Relaxed structures from a DFT study of a 4-layer stack of MoSe2 in AbA CaC AbA BcB stacking; sites lettered from the bottom, anions in capitals

They can include metastable forms, forms that only their symmetry keeps from distorting, and reference structures, such as a clean host or a free molecule. Many lattices were held, and may come from another functional.

A free-standing sheet (4 Mo and 8 Se atoms), relaxed in r2SCAN+rVV10:
12
Lattice="2.8598 -1.6511 0 2.8598 1.6511 0 0 0 37" pbc="T T F"
Se 0 0 6.979
Mo 1.907 0 8.64
Se 0 0 10.301
Se 3.813 0 13.555
Mo 0 0 15.216
Se 3.813 0 16.877
Se 0 0 20.123
Mo 1.907 0 21.783
Se 0 0 23.445
Se 1.907 0 26.699
Mo 3.813 0 28.36
Se 1.907 0 30.021

A free-standing sheet (4 Mo and 8 Se atoms), relaxed in rev-vdW-DF2:
12
Lattice="2.8525 -1.6469 0 2.8525 1.6469 0 0 0 38" pbc="T T F"
Se 0 0 7.549
Mo 1.902 0 9.227
Se 0 0 10.907
Se 3.803 0 14.062
Mo 0 0 15.743
Se 3.803 0 17.423
Se 0 0 20.579
Mo 1.902 0 22.257
Se 0 0 23.939
Se 1.902 0 27.092
Mo 3.803 0 28.772
Se 1.902 0 30.451

A free-standing sheet (4 Mo and 8 Se atoms), relaxed in optB86b-vdW:
12
Lattice="2.8502 -1.6456 0 2.8502 1.6456 0 0 0 38" pbc="T T F"
Se 0 0 7.526
Mo 1.9 0 9.206
Se 0 0 10.886
Se 3.8 0 14.054
Mo 0 0 15.735
Se 3.8 0 17.416
Se 0 0 20.585
Mo 1.9 0 22.265
Se 0 0 23.946
Se 1.9 0 27.114
Mo 3.8 0 28.794
Se 1.9 0 30.473

A free-standing sheet (4 Mo and 8 Se atoms), relaxed in LDA:
12
Lattice="2.8095 -1.6221 0 2.8095 1.6221 0 0 0 37" pbc="T T F"
Se 0 0 7.281
Mo 1.873 0 8.943
Se 0 0 10.607
Se 3.746 0 13.649
Mo 0 0 15.314
Se 3.746 0 16.978
Se 0 0 20.024
Mo 1.873 0 21.686
Se 0 0 23.352
Se 1.873 0 26.392
Mo 3.746 0 28.055
Se 1.873 0 29.718
